Relaxed point defects in K4Ta2Se9 (P21/c)

Each is one defect in a periodic cell, named by the atoms that it adds and removes. Nearby atoms may have rearranged, and its site needn't be the most stable one. Unless it was free, the lattice is the bulk crystal's, which may come from another functional.

One Ta vacancy (K32Se72Ta15, net moment 1 μB), relaxed in r2SCAN:
119
Lattice="-4.3453 0 8.5253 -8.0846 0 -16.9983 0 -27.5265 0" pbc="T T T"
K -8.335 -25.938 -15.792
Se -9.003 -14.829 -14.987
Se -7.237 -4.931 -14.57
Ta -8.105 -2.448 -14.636
K -7.714 -8.175 -13.618
Se -7.391 -25.435 -12.722
Se -10.016 -3.551 -12.652
Se -6.728 -2.04 -12.558
Se -9.613 -5.845 -11.984
Se -7.82 -12.563 -11.832
Se -5.66 -5.692 -11.848
Se -10.071 -9.441 -11.718
Ta -7.605 -4.279 -11.672
Se -7.222 -17.518 -11.425
K -9.564 -15.301 -11.317
K -9.25 -0.177 -11.126
Ta -5.956 -25.002 -10.847
Se -6.712 -22.559 -10.481
K -10.283 -22.398 -10.495
Ta -9.153 -11.366 -10.251
Se -8.212 -8.919 -10.264
Se -11.139 -12.746 -9.92
K -5.852 -14.347 -9.838
K -5.529 -1.401 -9.559
K -10.954 -4.459 -9.44
Se -7.779 -3.734 -9.363
Se -4.742 -23.102 -9.28
Se -7.171 -26.149 -9.086
Ta -7.492 -18.078 -9.14
Se -9.427 -19.491 -8.979
Se -5.461 -19.574 -8.748
Se -11.078 -10.152 -8.417
Se -8.489 -15.873 -8.276
Se -5.139 -17.257 -8.063
Se -7.828 -11.77 -8.144
Se -9.633 -24.433 -7.955
Se -10.576 -7.816 -7.889
Se -11.087 -1.378 -7.758
Se -6.629 -8.222 -7.529
Se -5.094 -4.407 -7.509
K -4.426 -25.983 -7.395
Ta -8.669 -9.46 -7.405
K -7.202 -22.065 -7.198
Se -11.03 -22.84 -7.038
Se -5.221 -14.75 -6.467
K -10.536 -12.932 -6.449
Se -7.943 -18.767 -6.229
K -10.979 -17.394 -6.158
Ta -7.099 -16.251 -6.187
K -8.012 -5.476 -6.188
K -3.181 -19.118 -6.137
Se -3.216 -4.952 -6.084
Ta -4.082 -2.468 -6.13
Se -5.985 -1.003 -5.851
K -9.034 -27.003 -5.68
Se -9.869 -21.96 -5.124
K -6.763 -12.261 -5.052
Se -9.045 -9.917 -5.083
K -3.698 -8.242 -5.14
Se -4.324 -22.044 -4.892
Se -6.165 -18.147 -4.704
Se -8.565 -15.093 -4.676
Se -3.24 -25.584 -4.315
Se -8.566 -23.69 -4.329
Se -6.016 -3.62 -4.184
Se -2.72 -2.089 -4.026
Se -5.603 -5.921 -3.538
Se -1.642 -5.74 -3.365
Se -4.009 -12.825 -3.261
Se -6.015 -9.521 -3.187
Ta -3.599 -4.353 -3.203
Se -3.314 -17.365 -3.043
K -7.972 -20.278 -2.778
Se -8.232 -26.399 -2.473
K -6.006 -15.518 -2.549
K -5.424 -0.721 -2.452
Se -2.832 -22.615 -2.354
K -5.892 -24.077 -2.262
Ta -1.961 -25.134 -2.173
K -9.109 -8.685 -1.926
Ta -5.207 -11.489 -1.696
Se -4.141 -9.1 -1.729
K -1.741 -14.208 -1.335
Se -7.278 -12.733 -1.301
K -6.972 -4.663 -0.957
Se -3.829 -3.83 -0.884
K -1.622 -1.502 -0.92
Ta -3.467 -18.019 -0.763
Se -1.07 -23.202 -0.744
Se -3.407 -26.237 -0.62
Se -5.446 -19.371 -0.574
Se -1.498 -19.64 -0.521
Se -7.071 -10.18 0.133
Se -1.035 -17.386 0.181
Se -4.275 -15.789 0.218
Se -3.886 -11.922 0.404
Se -6.452 -7.85 0.657
K -3.659 -21.867 0.82
Se -7.048 -1.39 0.756
Se -1.033 -4.416 1.001
Se -6.352 -23.804 1.12
Se -2.56 -8.414 1.061
Ta -4.645 -9.58 1.158
K -6.544 -13.183 2.116
Se -3.771 -18.723 2.168
Ta -2.874 -16.264 2.252
K -3.909 -5.573 2.337
Se -1.924 -0.965 2.606
K -4.949 -27.11 2.693
Ta -6.632 -23.328 3.437
K -2.542 -12.222 3.362
Se -5.038 -10.064 3.471
Se -1.861 -18.245 3.585
Se -4.645 -21.749 3.858
Se -4.239 -15.158 3.881
Se -4.298 -24.089 4.519
K -4.485 -18.288 5.464
Se -4.389 -26.601 6.1
K -5.059 -8.625 6.587
